Relaxed structures: P63/mmc Mg(0001) on Cmcm Nb2B3(010)

6 cells of Mg(0001) on 5 of Nb2B3(010), with [11-20] along [001]; the film is strained by +1.1% and −0.6% in the plane and +0.0% along its normal. The learned potential PET-MAD placed the film on the substrate, for up to three pairs of terminations. DFT then relaxed up to 6 Å on each side of the interface, with the rest of the substrate held and the rest of the film rigid, and the same atoms of each slab alone.

The interface (B60Mg30Nb40), relaxed in r2SCAN+rVV10:
130
Lattice="3.1233 0 0 0 16.5087 0 0 0 44.8" pbc="T T F"
Nb 0.782 1.65 7.283
Nb 0.782 4.951 7.283
Nb 0.782 8.253 7.283
Nb 0.782 11.555 7.283
Nb 0.782 14.857 7.283
B 2.344 3.297 7.982
B 2.344 6.599 7.982
B 2.344 9.901 7.982
B 2.344 13.202 7.982
B 2.344 16.504 7.982
B 0.781 3.3 8.923
B 0.781 6.601 8.923
B 0.781 9.903 8.923
B 0.781 13.205 8.923
B 0.781 16.507 8.923
Nb 2.342 1.649 9.839
Nb 2.342 4.951 9.839
Nb 2.342 8.253 9.839
Nb 2.342 11.555 9.839
Nb 2.342 14.856 9.839
B 0.78 3.3 10.721
B 0.78 6.601 10.721
B 0.78 9.903 10.721
B 0.78 13.205 10.721
B 0.78 16.507 10.721
B 2.342 -0.002 11.617
B 2.342 3.3 11.617
B 2.342 6.602 11.617
B 2.342 9.904 11.617
B 2.342 13.206 11.617
Nb 0.781 1.651 12.493
Nb 0.781 4.953 12.493
Nb 0.781 8.254 12.493
Nb 0.781 11.556 12.493
Nb 0.781 14.858 12.493
B 2.342 0 13.403
B 2.342 3.302 13.403
B 2.342 6.604 13.403
B 2.342 9.905 13.403
B 2.342 13.207 13.403
B 0.781 0 14.367
B 0.781 3.302 14.367
B 0.781 6.604 14.367
B 0.781 9.905 14.367
B 0.781 13.207 14.367
Nb 2.342 1.651 15.094
Nb 2.342 4.953 15.094
Nb 2.342 8.254 15.094
Nb 2.342 11.556 15.094
Nb 2.342 14.858 15.094
Nb 0.781 0 16.944
Nb 0.781 3.302 16.944
Nb 0.781 6.604 16.944
Nb 0.781 9.905 16.944
Nb 0.781 13.207 16.944
B 2.342 1.651 17.671
B 2.342 4.953 17.671
B 2.342 8.254 17.671
B 2.342 11.556 17.671
B 2.342 14.858 17.671
B 0.781 1.651 18.634
B 0.781 4.953 18.634
B 0.781 8.254 18.634
B 0.781 11.556 18.634
B 0.781 14.858 18.634
Nb 2.342 0 19.544
Nb 2.342 3.302 19.544
Nb 2.342 6.604 19.544
Nb 2.342 9.905 19.544
Nb 2.342 13.207 19.544
B 0.782 1.647 20.432
B 0.782 4.951 20.426
B 0.782 8.256 20.43
B 0.782 11.562 20.443
B 0.782 14.854 20.443
B 2.344 1.649 21.323
B 2.344 4.951 21.315
B 2.345 8.253 21.318
B 2.344 11.562 21.34
B 2.344 14.853 21.341
Nb 0.782 -0.001 22.219
Nb 0.782 3.304 22.203
Nb 0.783 6.598 22.198
Nb 0.784 9.903 22.215
Nb 0.783 13.208 22.238
B 2.345 1.665 23.149
B 2.346 4.954 23.138
B 2.347 8.231 23.139
B 2.346 11.557 23.188
B 2.345 14.858 23.191
B 0.785 4.953 24.049
B 0.786 8.226 24.049
B 0.783 1.675 24.058
B 0.786 11.553 24.089
B 0.783 14.859 24.09
Nb 2.345 0.042 24.804
Nb 2.346 3.326 24.791
Nb 2.348 6.582 24.791
Nb 2.351 9.853 24.784
Nb 2.345 13.208 24.886
Mg 0.762 1.827 26.805
Mg 0.798 4.956 26.819
Mg 0.789 8.117 26.81
Mg 0.797 11.049 26.856
Mg 0.803 15.343 26.943
Mg 2.363 13.14 27.811
Mg 2.48 3.756 29.474
Mg 2.436 9.332 29.495
Mg 0.943 6.536 29.698
Mg 0.981 1.079 29.819
Mg 2.54 14.95 29.933
Mg 0.867 12.011 30.003
Mg 2.497 2.008 32.364
Mg 0.936 4.76 32.364
Mg 2.497 7.511 32.364
Mg 0.936 10.262 32.364
Mg 2.497 13.014 32.364
Mg 0.936 15.765 32.364
Mg 0.936 1.074 34.957
Mg 2.498 3.826 34.957
Mg 0.936 6.577 34.957
Mg 2.498 9.329 34.957
Mg 0.936 12.08 34.957
Mg 2.498 14.832 34.957
Mg 2.496 2.008 37.571
Mg 0.935 4.76 37.571
Mg 2.496 7.511 37.571
Mg 0.935 10.263 37.571
Mg 2.496 13.014 37.571
Mg 0.935 15.766 37.571

The strained slab of P63/mmc Mg(0001) alone (Mg30), relaxed in r2SCAN+rVV10:
30
Lattice="3.1233 0 0 0 16.5087 0 0 0 24" pbc="T T F"
Mg 2.554 1.993 6.799
Mg 0.991 4.743 6.798
Mg 2.55 7.496 6.796
Mg 0.988 10.248 6.797
Mg 2.552 12.997 6.797
Mg 0.991 15.75 6.798
Mg 0.993 1.052 9.409
Mg 2.552 3.803 9.41
Mg 0.989 6.555 9.41
Mg 2.554 9.306 9.409
Mg 0.994 12.057 9.409
Mg 2.555 14.809 9.409
Mg 2.557 1.993 11.996
Mg 0.995 4.745 11.996
Mg 2.557 7.496 11.996
Mg 0.995 10.248 11.996
Mg 2.557 12.999 11.996
Mg 0.995 15.75 11.996
Mg 0.996 1.059 14.59
Mg 2.557 3.811 14.59
Mg 0.996 6.562 14.59
Mg 2.557 9.314 14.59
Mg 0.996 12.065 14.59
Mg 2.557 14.817 14.59
Mg 2.556 1.993 17.204
Mg 0.994 4.745 17.204
Mg 2.556 7.496 17.204
Mg 0.994 10.248 17.204
Mg 2.556 12.999 17.204
Mg 0.994 15.751 17.204
